Computed properties of VPd5Au2 (I4/mmm)

The starting structure is a guess, made by putting other elements into another crystal's structure, and relaxing or resizing it with learned potentials.

Method
We optimised the atoms and lattice with plane-wave PBEsol in our DFT code, keeping the symmetry. We then ran the hybrid HSE06 (our DFT code) and r2SCAN (VASP) on the result. For comparison we relaxed it with the machine-learned potential PET-OMat-S.

Computing times, on virtual CPUs of a shared AMD EPYC server
Method | k-points | One run
PBEsol (our DFT code) | 9×9×9 | 1.9 min on 1 CPU
r2SCAN (VASP) | 9×9×9 | not given
r2SCAN-L (VASP) | 9×9×9 | not given
HSE06 (our DFT code) | 9×9×9 | 54 s on 16 CPUs
PET-OMat-S | n/a | under 1 s on 1 CPU
PBEsol+DMFT (w2dynamics) | 10×10×10 | not given
One run is the wall time to compute the 8-atom cell from scratch, at fixed geometry with those k-points, plus any analysis of its bands, orbitals and charges, which differs between methods. DMFT's k-points and times are for primitive cells, which can have fewer atoms, and one run covers its bands and all the iterations of its loop.

HSE06 tends to make a metal's bands too wide and its moments too large, so a GGA is often nearer to measurement. The density of states is a broadened average over interpolated bands, and can be 20% or more from the value at the Fermi level itself.

Structure
data_VPd5Au2
_symmetry_space_group_name_H-M 'I4/mmm'
_symmetry_Int_Tables_number 139
_cell_length_a 3.935
_cell_length_b 3.935
_cell_length_c 15.396
_cell_angle_alpha 90
_cell_angle_beta 90
_cell_angle_gamma 90
loop_
_atom_site_label
_atom_site_fract_x
_atom_site_fract_y
_atom_site_fract_z
V1 0 0 0
Pd1 0 0 0.5
Pd2 0 0.5 0.1165
Au1 0 0 0.252

Properties
Property | Method and value
Formation energy (eV/atom) | PBEsol gives −0.190, PET-OMat-S gives −0.199
Volume per atom (Å³) | PBEsol gives 14.90, PET-OMat-S gives 15.65
Bulk modulus (GPa) | PBEsol gives 202, PET-OMat-S gives 160
Density of states at E_F (states/eV per atom) | PBEsol gives 0.79, HSE06 gives 0.36, r2SCAN gives 0.65
Shear modulus (GPa) | PBEsol gives 68, PET-OMat-S gives 53
Debye temperature from elasticity (K) | PBEsol gives 303, PET-OMat-S gives 270
Highest phonon at Γ (cm⁻¹) | PBEsol gives 224, PET-OMat-S gives 210

It has no band gap in PBEsol, and the states at the Fermi level are mainly V d and Pd d. It has none in HSE06 either. Dynamical mean-field theory (PBEsol+DMFT in w2dynamics; U = 5.1 eV and J = 0.7 eV on Pd d; U = 4.9 eV and J = 0.64 eV on V d) describes the paramagnet at 600 K. Such results depend on U and J. The paramagnet is a metal whose quasiparticles are damped, so its mass enhancement is rough. It has a mass enhancement of 1.8 and unscreened d moments of up to 1.3 μB.

Stability
At 0 K, PBEsol finds no imaginary vibration at the zone centre.